Relaxed surfaces of CdS (P63mc)

Miller indices refer to the conventional cell with roughly a = 4.2 Å, c = 6.8 Å. A slab's termination, or an adsorbate's site, needn't be the most stable one. Unless it was free, the lattice is the bulk crystal's, which may come from another functional.

A (10-13) slab (28 Cd and 28 S atoms), relaxed in r2SCAN+rVV10 with the first 22 atoms held:
56
Lattice="8.2897 0 0 2.0724 12.7004 0 0 0 27.7012" pbc="T T F"
S 4.145 10.758 11.245
S 8.29 10.758 11.245
Cd 2.072 12.211 11.313
Cd 6.217 12.211 11.313
S 2.072 3.9 11.562
S 6.217 3.9 11.562
Cd 4.145 3.325 12.899
Cd 8.29 3.325 12.899
S 2.072 7.714 13.148
S 6.217 7.714 13.148
Cd 4.145 9.168 13.216
Cd 8.29 9.168 13.216
S 4.145 0.857 13.466
S 8.29 0.857 13.466
Cd 2.072 0.281 14.802
Cd 6.217 0.281 14.802
S 4.145 4.67 15.051
S 8.29 4.67 15.051
Cd 2.072 6.124 15.119
Cd 6.217 6.124 15.119
S 4.145 10.513 15.369
S 8.29 10.513 15.369
S 2.077 4.104 7.339
S 6.213 4.093 7.332
S 2.073 9.716 7.61
S 6.221 10.241 7.633
Cd 8.285 5.193 8.027
Cd 4.15 5.255 7.966
Cd 2.065 11.992 8.077
Cd 4.309 9.49 8.876
Cd 8.127 9.477 8.877
S 4.143 0.96 9.293
Cd 2.264 2.543 9.293
Cd 6.024 2.541 9.295
S 8.289 1.249 9.426
S 4.148 7.028 9.72
S 8.288 7.018 9.727
Cd 2.076 6.368 10.96
Cd 6.215 6.362 10.965
Cd 2.068 9.961 16.731
Cd 6.221 10.035 16.737
Cd 4.246 3.009 16.937
Cd 8.187 3.017 16.943
S 6.22 1.497 17.021
S 2.069 1.672 17.06
S 6.218 7.507 17.295
S 2.073 7.42 17.365
Cd 4.194 6.375 18.116
Cd 8.241 6.374 18.116
Cd 4.136 12.276 18.417
Cd 8.298 12.2 18.513
S 2.102 11.048 19.029
S 6.188 11.084 19.047
Cd 2.074 3.955 19.34
S 4.409 4.211 19.272
S 8.03 4.213 19.279

A (10-12) slab (24 Cd and 24 S atoms), relaxed in r2SCAN+rVV10 with the first 20 atoms held:
48
Lattice="8.2897 0 0 0 9.8425 0 0 0 29.1135" pbc="T T F"
S 2.072 9.517 11.497
S 6.217 9.517 11.497
Cd 0 5.163 12.101
Cd 4.145 5.163 12.101
S 0 2.851 13.134
S 4.145 2.851 13.134
Cd 2.072 8.339 13.738
Cd 6.217 8.339 13.738
S 0 6.899 13.953
S 4.145 6.899 13.953
Cd 2.072 2.545 14.557
Cd 6.217 2.545 14.557
S 2.072 0.233 15.59
S 6.217 0.233 15.59
Cd 0 5.72 16.194
Cd 4.145 5.72 16.194
S 2.072 4.281 16.408
S 6.217 4.281 16.408
Cd 0 9.769 17.012
Cd 4.145 9.769 17.012
S 4.145 8.163 8.003
Cd 0 0.203 8.247
S 0 7.737 8.16
S 4.145 2.035 8.843
S 0 2.434 9.068
Cd 2.302 3.508 9.384
Cd 5.988 3.508 9.384
Cd 2.256 7.823 9.438
Cd 6.034 7.823 9.438
S 2.069 5.533 10.708
S 6.221 5.533 10.708
Cd 4.145 1.079 11.239
Cd 0 1.064 11.414
S 4.145 7.46 18.042
S 0 7.441 18.111
Cd 2.146 3.157 18.683
Cd 6.144 3.157 18.683
S 0 1.75 18.831
S 4.145 1.633 18.86
Cd 2.136 7.106 19.573
Cd 6.153 7.106 19.573
S 2.326 4.78 20.616
S 5.964 4.78 20.616
Cd 0 9.826 20.598
Cd 4.145 9.806 20.726
Cd 0 4.756 20.8
S 2.046 8.788 21.464
S 6.243 8.788 21.464

A (10-14) slab (28 Cd and 28 S atoms), relaxed in r2SCAN+rVV10 with the first 20 atoms held:
56
Lattice="8.2897 0 0 0 15.8585 0 0 0 25.0484" pbc="T T F"
S 2.072 12.948 11.012
S 6.217 12.948 11.012
Cd 0 14.383 11.254
Cd 4.145 14.383 11.254
Cd 2.072 5.371 11.762
Cd 6.217 5.371 11.762
S 2.072 2.853 12.028
S 6.217 2.853 12.028
S 0 9.699 12.536
S 4.145 9.699 12.536
Cd 2.072 11.133 12.778
Cd 6.217 11.133 12.778
Cd 0 2.121 13.286
Cd 4.145 2.121 13.286
S 0 15.461 13.552
S 4.145 15.461 13.552
S 2.072 6.449 14.06
S 6.217 6.449 14.06
Cd 0 7.884 14.302
Cd 4.145 7.884 14.302
S 8.282 12.299 7.268
S 2.056 3.688 7.85
S 4.139 13.08 7.76
S 6.23 3.684 7.854
Cd 8.28 14.463 8.067
Cd 2.247 11.731 8.433
Cd 6.031 11.731 8.442
Cd 4.143 4.705 8.637
Cd 8.287 4.708 8.701
S 2.083 9.256 8.833
S 6.197 9.253 8.825
S 4.146 0.331 9.527
Cd 2.212 1.799 9.462
Cd 6.075 1.812 9.491
S 8.288 0.481 9.565
Cd 4.142 8.759 10.033
Cd 8.283 8.832 10.001
S 4.143 6.195 10.641
S 0.002 6.241 10.66
Cd 2.077 14.655 14.781
Cd 6.213 14.751 14.804
Cd 2.068 4.214 15.032
Cd 6.218 4.283 15.132
S 6.216 12.214 15.144
S 2.075 12.103 15.213
Cd 4.204 10.971 15.745
Cd 8.233 10.97 15.729
S 4.145 3.103 15.764
S 8.287 3.102 15.773
Cd 0.009 0.797 16.78
Cd 4.134 0.795 16.765
S 4.398 8.717 16.768
S 8.034 8.722 16.764
Cd 2.071 8.584 16.912
S 2.072 15.447 17.221
S 6.216 15.491 17.254

A (10-13) slab (14 Cd and 14 S atoms), relaxed in r2SCAN+rVV10 with the first 12 atoms held:
28
Lattice="4.1448 0 0 2.0724 12.7004 0 0 0 26.3646" pbc="T T F"
Cd 2.072 6.368 10.996
S 4.145 10.758 11.245
Cd 2.072 12.211 11.313
S 2.072 3.9 11.562
Cd 4.145 3.325 12.899
S 2.072 7.714 13.148
Cd 4.145 9.168 13.216
S 4.145 0.857 13.466
Cd 2.072 0.281 14.802
S 4.145 4.67 15.051
Cd 2.072 6.124 15.119
S 4.145 10.513 15.369
S 2.072 4.024 7.179
S 2.072 9.679 7.562
Cd 4.145 5.182 7.843
Cd 2.072 11.996 7.933
Cd 4.145 9.369 9.069
Cd 2.072 2.738 9.333
S 4.145 1.206 9.354
S 4.145 6.897 9.631
Cd 2.072 10.011 16.819
S 2.072 1.701 16.859
Cd 4.145 3.155 17.257
S 2.072 7.509 17.25
Cd 4.145 6.417 18.226
Cd 4.145 12.473 18.431
S 2.072 11.264 18.983
S 4.145 4.345 19.372

A (10-14) slab (14 Cd and 14 S atoms), relaxed in r2SCAN+rVV10 with the first 12 atoms held:
28
Lattice="4.1448 0 0 0 15.8585 0 0 0 24.5404" pbc="T T F"
Cd 0 8.621 10.238
S 0 6.102 10.504
S 2.072 12.948 11.012
Cd 0 14.383 11.254
Cd 2.072 5.371 11.762
S 2.072 2.853 12.028
S 0 9.699 12.536
Cd 2.072 11.133 12.778
Cd 0 2.121 13.286
S 0 15.461 13.552
S 2.072 6.449 14.06
Cd 0 7.884 14.302
S 0 12.253 7.311
S 2.072 3.577 7.708
Cd 0 14.416 8.096
Cd 0 4.677 8.498
Cd 2.072 11.503 8.706
S 2.072 9.068 8.921
S 0 0.456 9.521
Cd 2.072 1.985 9.611
Cd 2.072 14.612 14.843
S 2.072 12.129 15.118
Cd 2.072 4.461 15.4
S 0 3.125 15.7
Cd 0 10.843 15.893
S 0 8.61 16.646
Cd 0 0.865 16.825
S 2.072 15.531 17.224
